Relaxed surfaces of Cs2CoF5 (Cmmm)

Miller indices refer to the conventional cell with roughly a = 9.5 Å, b = 9.2 Å, c = 4.0 Å. A slab's termination, or an adsorbate's site, needn't be the most stable one. Unless it was free, the lattice is the bulk crystal's, which may come from another functional.

A (110) slab (4 Co, 8 Cs and 20 F atoms), relaxed in r2SCAN:
32
Lattice="7.6743 0 0 -3.4458 6.8572 0 0 0 29.4324" pbc="T T F"
Cs 1.217 1.615 8.487
F 6.636 0.721 10.117
F 3.29 2.626 10.125
F 1.004 4.032 10.116
F -2.201 6.168 10.125
Cs 5.921 3.447 11.436
F 1.073 1.704 11.481
Co 2.135 3.437 11.452
F 3.18 5.138 11.461
Cs 0.438 6.828 11.504
Co 4.231 6.836 11.453
F 6.487 0.711 12.791
F 3.213 2.762 12.795
F 0.947 4.171 12.791
F -2.357 6.175 12.795
Cs 0.919 1.8 14.699
Cs 3.072 5.204 14.734
F 6.347 0.829 16.638
F 3.044 2.834 16.641
F 0.777 4.242 16.638
F -2.497 6.294 16.642
Cs 3.552 0.175 17.928
Co 7.434 0.169 17.98
F 0.81 1.867 17.971
Co 1.856 3.568 17.98
Cs 5.744 3.556 17.996
F 2.917 5.299 17.951
F 6.191 0.837 19.307
F 2.987 2.971 19.315
F 0.701 4.378 19.307
F -2.646 6.283 19.316
Cs 2.773 5.388 20.945

A (110) slab (4 Co, 8 Cs and 20 F atoms), relaxed in r2SCAN with the first 12 atoms held:
32
Lattice="7.6743 0 0 -3.4458 6.8572 0 0 0 27.5071" pbc="T T F"
Cs 0.938 1.788 12.791
Cs 3.052 5.216 12.791
F 6.348 0.818 14.72
F 3.065 2.843 14.716
F 0.788 4.246 14.72
F -2.495 6.271 14.716
Cs 3.599 0.147 16.054
Co 7.436 0.147 16.054
F 0.819 1.861 16.054
Co 1.876 3.575 16.054
Cs 5.713 3.575 16.054
F 2.933 5.29 16.054
F 6.419 0.774 8.373
F 3.164 2.781 8.383
F 0.859 4.203 8.373
F -2.396 6.21 8.383
Cs 3.734 0.064 9.368
Cs 5.848 3.492 9.368
Co 7.569 0.065 9.576
Co 2.009 3.494 9.576
F 0.948 1.781 9.662
F 3.063 5.21 9.662
F 6.452 0.754 10.949
F 0.892 4.182 10.949
F 3.121 2.808 10.959
F -2.439 6.236 10.959
F 2.988 2.89 17.544
F -2.572 6.318 17.544
F 6.252 0.877 17.564
F 0.692 4.306 17.564
Cs 0.765 1.895 18.937
Cs 2.879 5.323 18.937

A (111) slab (8 Co, 16 Cs and 40 F atoms), relaxed in r2SCAN:
64
Lattice="7.6743 0 0 -0.4763 13.0557 0 0 0 31.4962" pbc="T T F"
F 6.091 11.724 8.141
F 6.24 1.289 8.387
Cs 3.308 12.906 8.883
F 1.115 1.231 9.05
Co 7.004 13.033 8.981
F 0.625 11.743 9.604
Cs 6.375 3.35 10.493
Cs 6.261 9.632 10.544
F 6.532 6.533 10.737
F 6.176 13.036 10.693
F 4.363 1.26 11.596
F 4.017 11.638 11.59
F 4.273 5.131 11.71
F 4.213 7.834 11.676
Cs 1.599 6.483 12.289
Co 5.43 6.46 12.294
Cs 1.237 12.971 12.349
Co 5.056 12.98 12.362
F 6.619 1.28 13.008
F 6.605 5.069 13.013
F 6.242 11.62 13.018
F 6.485 7.781 13.105
F 4.011 12.943 14.035
Cs 4.436 3.175 14.065
F 4.336 6.414 14.081
Cs 4.217 9.647 14.082
F 2.237 1.196 15.013
F 2.147 5.058 15.026
F 2.057 7.704 15.008
F 1.867 11.584 14.992
Cs 7.075 6.343 15.714
Co 3.252 6.368 15.732
Co 2.923 12.901 15.76
Cs 6.774 12.927 15.779
F 4.503 1.157 16.466
F 4.413 5.016 16.479
F 4.308 7.683 16.503
F 4.118 11.566 16.484
Cs 2.215 3.039 17.428
Cs 1.958 9.623 17.411
F 1.838 12.855 17.411
F 2.163 6.326 17.457
F -0.311 11.488 18.387
F 0.044 1.144 18.48
F 0.035 4.933 18.487
F -0.068 7.648 18.472
Co 1.12 6.291 19.13
Cs 4.938 6.298 19.145
Co 0.744 12.809 19.199
Cs 4.575 12.786 19.204
F 2.376 1.083 19.782
F 1.96 11.434 19.816
F 2.29 4.955 19.898
F 2.157 7.633 19.902
F 0.002 6.24 20.801
F -0.359 12.735 20.755
Cs -0.088 9.636 20.948
Cs 0.272 2.863 20.999
F 5.545 7.525 21.892
F 5.536 4.978 22.422
Co 6.842 6.234 22.511
Cs 2.864 6.359 22.61
F 0.405 4.921 23.106
F 0.081 7.542 23.353

A (021) slab (8 Co, 16 Cs and 40 F atoms), relaxed in r2SCAN:
64
Lattice="7.6743 0 0 -3.9221 14.8829 0 0 0 28.4076" pbc="T T F"
F -1.186 4.915 8.372
F 2.824 14.204 8.46
F 0.474 12.461 8.567
Cs 6.512 1.968 9.59
Cs 3.74 5.528 9.564
Cs 0.6 9.784 9.595
Cs -2.217 13.287 9.578
Co -0.269 5.692 9.705
F -1.429 7.207 9.734
F 2.794 11.743 9.735
Co 1.667 13.33 9.658
F 0.987 4.255 9.792
F 0.45 14.846 9.775
F 1.126 6.83 10.028
F 2.684 14.089 11.076
F 0.531 12.421 11.241
F -1.155 5.023 11.259
F 4.343 3.282 11.407
F -1.653 10.757 11.429
Cs 3.302 11.633 12.64
Cs 4.401 0.383 12.698
F 6.547 2.654 12.668
Cs 1.567 4.072 12.747
Co 5.389 4.13 12.733
F 4.208 5.63 12.661
Cs -1.514 7.951 12.659
F 0.628 10.067 12.673
Co -0.528 11.613 12.666
F -1.719 13.092 12.663
F -1.217 5.073 13.952
F 0.573 12.385 13.968
F 4.337 3.338 14.204
F -1.601 10.752 14.2
F 2.162 1.706 14.436
F 3.952 9.017 14.452
F 4.454 0.998 15.74
Co 3.263 2.477 15.738
F 2.107 4.024 15.731
Cs 4.249 6.139 15.744
F -1.473 8.46 15.743
Cs 1.168 10.018 15.656
Co 5.021 9.96 15.671
F 3.863 11.436 15.736
Cs -1.666 13.707 15.705
Cs -0.567 2.458 15.763
F 4.389 3.333 16.975
F -1.607 10.808 16.997
F 3.891 9.067 17.144
F 2.205 1.67 17.163
F 0.051 0.001 17.328
F 1.61 7.259 18.377
F 1.748 9.834 18.612
F -1.637 14.128 18.628
Co 1.068 0.761 18.746
F -0.058 2.348 18.668
F 4.164 6.882 18.67
Co 3.004 8.398 18.699
Cs 4.952 0.804 18.826
Cs 2.137 4.306 18.809
Cs -1.004 8.562 18.839
Cs 3.898 12.122 18.814
F 2.262 1.63 19.837
F 3.663 14.769 19.944
F 3.923 9.176 20.03

A (201) slab (8 Co, 16 Cs and 40 F atoms), relaxed in r2SCAN:
64
Lattice="7.6743 0 0 2.9695 14.6097 0 0 0 28.6325" pbc="T T F"
F 5.981 12.348 8.433
F 3.199 3.257 8.633
F 8.347 10.699 8.603
F 0.677 2.949 9.373
F 2.753 5.756 9.388
Cs 3.159 0.443 9.54
Cs 3.32 11.52 9.619
Co 1.965 4.164 9.736
Cs 5.649 4.246 9.71
Cs 8.295 8.098 9.733
Co 7.102 11.573 9.735
F 6.038 10.032 9.92
F 8.292 13.021 9.88
F 8.327 5.125 10.802
F 5.955 12.432 11.087
F 2.874 3.559 11.298
F 8.213 10.723 11.354
F 5.163 1.892 11.46
F 2.775 9.109 11.54
F 2.893 1.233 12.668
F 5.059 4.226 12.74
Co 4.001 2.693 12.785
Cs 7.818 2.672 12.772
Cs 2.76 6.372 12.795
Co 9.276 9.991 12.812
Cs 5.447 10.065 12.818
F 2.724 11.453 12.818
Cs 8.106 13.604 12.781
F 8.215 8.457 12.864
F 2.833 3.561 14.044
F 8.113 10.82 14.113
F 5.056 1.929 14.26
F 2.682 9.196 14.373
F 7.3 0.307 14.519
F 4.905 7.564 14.589
Cs 2.291 1.059 15.815
Co 6.137 1.134 15.821
F 7.197 2.669 15.769
Cs 4.977 4.753 15.839
Co 3.736 8.432 15.848
F 7.984 14.282 15.814
F 2.678 6.9 15.893
Cs 7.594 8.455 15.862
Cs 2.604 12.132 15.851
F 4.845 9.892 15.964
F 4.963 2.016 17.093
F 2.576 9.234 17.172
F 7.2 0.403 17.278
F 4.863 7.565 17.335
F 4.755 13.302 17.546
F 7.086 6.001 17.831
F 1.699 1.093 18.712
F 10.091 12.716 18.75
Cs 7.116 3.027 18.901
Cs 2.089 6.882 18.925
Co 5.773 6.962 18.896
Co 3.606 14.163 18.897
Cs 7.388 14.216 19.015
Cs 4.582 10.684 19.092
F 4.986 5.371 19.248
F 7.061 8.179 19.258
F 7.065 0.428 20.03
F 4.539 7.87 19.999
F 4.727 13.389 20.201
